Relaxed structures from a DFT study of pyridine adsorbed on hydroxylated anatase TiO2(001), with 4.7 terminal OH per nm²

They can include metastable forms and reference structures, such as a clean host or a free molecule. Learned potentials proposed many of the starting structures, and made any amorphous part.

A slab (C5H17NO78Ti36), relaxed in r2SCAN+rVV10 with the first 63 atoms held:
137
Lattice="11.3252 0 0 0 11.3252 0 0 0 33" pbc="T T F"
H 8.209 0.358 5
H 1.219 0.565 5.51
H 5.074 3.08 5.616
O 7.602 0.597 5.709
H 11.316 2.146 5.725
O 0.296 0.587 5.818
O 3.492 0.589 5.821
H 3.692 1.567 5.768
H 7.426 2.144 5.76
O 11.254 3.138 5.788
O 4.137 3.077 5.883
O 7.269 3.125 5.881
O 0.017 5.879 6.621
O 3.733 5.895 6.627
O 7.56 5.909 6.598
O 11.28 9.149 6.622
O 3.805 9.166 6.598
O 7.571 9.197 6.658
Ti 11.31 4.165 7.205
Ti 3.755 10.856 7.22
Ti 7.536 10.867 7.233
Ti 3.772 4.221 7.28
Ti 7.527 4.213 7.252
Ti 11.322 10.812 7.269
Ti -0.001 7.499 7.414
Ti 3.772 7.538 7.405
Ti 7.549 7.511 7.417
O 9.453 11.131 7.65
O 5.666 11.151 7.643
O 1.909 3.917 7.657
O 9.411 4.004 7.693
O 5.644 4.198 7.778
O 5.663 7.532 7.775
O 9.434 7.519 7.785
O 1.884 7.566 7.78
O 1.871 10.9 7.752
O 3.765 3.738 9.233
O 7.541 3.722 9.218
O 11.323 3.737 9.187
O 7.551 11.246 9.197
O 11.315 11.25 9.237
O 3.781 11.277 9.204
O 3.774 7.502 9.328
O 7.546 7.479 9.333
O 11.324 7.494 9.337
Ti 1.874 3.714 9.639
Ti 9.431 3.734 9.633
Ti 5.655 11.305 9.639
Ti 9.438 11.298 9.65
Ti 5.659 3.75 9.663
Ti 1.887 7.501 9.727
Ti 5.658 7.518 9.728
Ti 9.437 7.51 9.728
Ti 1.89 11.271 9.658
O 1.877 1.839 10.058
O 5.665 1.846 10.059
O 9.434 1.844 10.06
O 1.883 5.615 10.093
O 5.657 5.631 10.125
O 9.435 5.617 10.103
O 1.894 9.389 10.119
O 5.66 9.404 10.093
O 9.427 9.398 10.096
O 5.634 11.286 11.613
O 9.464 11.294 11.642
O 1.899 3.721 11.663
O 5.665 3.721 11.693
O 9.374 3.723 11.658
O 1.875 7.512 11.668
O 5.656 7.52 11.698
O 9.463 7.503 11.699
O 1.876 11.296 11.662
Ti 1.864 9.413 12.049
Ti 5.677 9.411 12.034
Ti 5.637 1.832 12.079
Ti 1.879 1.864 12.094
Ti 9.404 1.864 12.073
Ti 1.883 5.614 12.084
Ti 5.665 5.593 12.119
Ti 9.415 5.59 12.113
Ti 9.5 9.411 12.06
O 3.777 9.405 12.44
O 7.574 9.407 12.42
O 3.75 1.823 12.535
O 7.53 1.765 12.482
O 11.3 1.858 12.499
O 11.316 5.542 12.505
O 3.777 5.625 12.52
O 0.025 9.392 12.492
O 7.529 5.654 12.558
O 5.657 1.538 14.004
O 1.887 6.034 13.97
O 1.897 9.391 14.012
O 9.465 9.42 14.001
O 5.683 9.469 13.984
O 1.857 1.779 14.099
O 9.38 1.837 14.069
O 9.433 5.686 14.07
O 5.626 5.754 14.118
Ti 3.81 9.423 14.34
Ti 7.6 9.397 14.322
Ti 11.29 1.536 14.45
Ti 3.77 1.442 14.52
Ti 7.535 1.408 14.462
Ti 11.312 5.98 14.459
Ti 3.764 6.088 14.471
Ti 0.071 9.39 14.503
Ti 7.547 6.027 14.559
O 11.18 11.196 14.927
O 11.156 7.66 15.013
O 7.555 7.748 15.09
O 3.825 7.769 15.111
O 3.732 11.075 15.125
O 7.603 11.073 15.094
O 7.261 2.487 15.946
O 0.361 4.996 15.916
O 3.358 4.97 15.885
O 3.988 2.466 15.961
H 3.804 3.447 16.006
O 7.574 5.061 16.032
O 11.2 2.491 16.065
H 0.176 4.022 16.05
H 7.536 4.069 16.073
H 2.393 4.933 16.05
H 6.339 2.461 16.253
H 10.384 2.394 16.57
H 1.16 0.18 16.69
N 1.024 9.447 16.656
H 1.001 7.391 16.828
C 1.461 10.598 17.19
C 1.377 8.304 17.266
C 2.265 10.649 18.316
C 2.179 8.271 18.394
H 2.597 0.286 18.683
H 2.441 7.315 18.827
C 2.641 9.464 18.928
H 3.283 9.469 19.8

A slab (C5H17NO78Ti36), relaxed in r2SCAN+rVV10 with the first 63 atoms held:
137
Lattice="11.3252 0 0 0 11.3252 0 0 0 33" pbc="T T F"
H 8.209 0.358 5
H 1.219 0.565 5.51
H 5.074 3.08 5.616
O 7.602 0.597 5.709
H 11.316 2.146 5.725
O 0.296 0.587 5.818
O 3.492 0.589 5.821
H 3.692 1.567 5.768
H 7.426 2.144 5.76
O 11.254 3.138 5.788
O 4.137 3.077 5.883
O 7.269 3.125 5.881
O 0.017 5.879 6.621
O 3.733 5.895 6.627
O 7.56 5.909 6.598
O 11.28 9.149 6.622
O 3.805 9.166 6.598
O 7.571 9.197 6.658
Ti 11.31 4.165 7.205
Ti 3.755 10.856 7.22
Ti 7.536 10.867 7.233
Ti 3.772 4.221 7.28
Ti 7.527 4.213 7.252
Ti 11.322 10.812 7.269
Ti -0.001 7.499 7.414
Ti 3.772 7.538 7.405
Ti 7.549 7.511 7.417
O 9.453 11.131 7.65
O 5.666 11.151 7.643
O 1.909 3.917 7.657
O 9.411 4.004 7.693
O 5.644 4.198 7.778
O 5.663 7.532 7.775
O 9.434 7.519 7.785
O 1.884 7.566 7.78
O 1.871 10.9 7.752
O 3.765 3.738 9.233
O 7.541 3.722 9.218
O 11.323 3.737 9.187
O 7.551 11.246 9.197
O 11.315 11.25 9.237
O 3.781 11.277 9.204
O 3.774 7.502 9.328
O 7.546 7.479 9.333
O 11.324 7.494 9.337
Ti 1.874 3.714 9.639
Ti 9.431 3.734 9.633
Ti 5.655 11.305 9.639
Ti 9.438 11.298 9.65
Ti 5.659 3.75 9.663
Ti 1.887 7.501 9.727
Ti 5.658 7.518 9.728
Ti 9.437 7.51 9.728
Ti 1.89 11.271 9.658
O 1.877 1.839 10.058
O 5.665 1.846 10.059
O 9.434 1.844 10.06
O 1.883 5.615 10.093
O 5.657 5.631 10.125
O 9.435 5.617 10.103
O 1.894 9.389 10.119
O 5.66 9.404 10.093
O 9.427 9.398 10.096
O 5.61 11.294 11.631
O 9.441 11.287 11.628
O 1.843 3.722 11.662
O 5.721 3.724 11.671
O 9.433 3.719 11.68
O 1.888 7.511 11.671
O 5.634 7.513 11.704
O 9.442 7.511 11.691
O 1.91 11.295 11.662
Ti 1.909 9.413 12.049
Ti 9.412 9.411 12.031
Ti 5.666 1.847 12.077
Ti 1.895 1.867 12.091
Ti 9.435 1.852 12.079
Ti 1.885 5.615 12.089
Ti 5.691 5.59 12.111
Ti 9.443 5.596 12.118
Ti 5.588 9.412 12.059
O 7.516 9.4 12.418
O 11.317 9.401 12.432
O 7.567 1.756 12.479
O 11.323 1.772 12.526
O 3.77 1.894 12.507
O 0 5.608 12.529
O 3.788 5.563 12.497
O 3.743 9.39 12.495
O 7.562 5.655 12.554
O 5.704 1.735 14.015
O 1.902 6.011 13.979
O 1.869 9.387 14.018
O 5.628 9.45 14.005
O 9.41 9.451 13.979
O 9.426 1.706 14.073
O 1.873 1.81 14.099
O 5.666 5.636 14.101
O 9.465 5.793 14.079
Ti 7.492 9.391 14.317
Ti 11.284 9.415 14.326
Ti 3.808 5.981 14.439
Ti 7.564 1.408 14.463
Ti 0.024 1.452 14.484
Ti 3.814 1.557 14.496
Ti 0.019 6.08 14.498
Ti 3.7 9.408 14.507
Ti 7.569 6.023 14.553
O 3.862 11.189 14.945
O 3.951 7.649 14.984
O 7.522 7.745 15.085
O 11.272 7.779 15.114
O 0.01 11.103 15.079
O 7.527 11.074 15.084
O 3.356 4.941 15.909
O 0.318 5.054 15.932
O 7.464 2.462 15.996
O 11.16 2.532 15.993
H 0.147 4.071 16.004
O 7.637 5.052 16.022
O 3.959 2.432 16.051
H 3.802 3.412 16.127
H 7.639 4.06 16.068
H 2.394 4.909 16.072
H 6.599 2.392 16.429
H 10.294 2.478 16.418
H 2.286 7.451 16.511
N 2.829 9.431 16.674
H 3.272 0.09 17.034
C 2.201 8.335 17.124
C 2.757 10.546 17.418
C 1.469 8.314 18.299
H 0.965 7.402 18.59
C 2.058 10.602 18.612
C 1.392 9.471 19.059
H 2.034 0.206 19.166
H 0.822 9.491 19.98
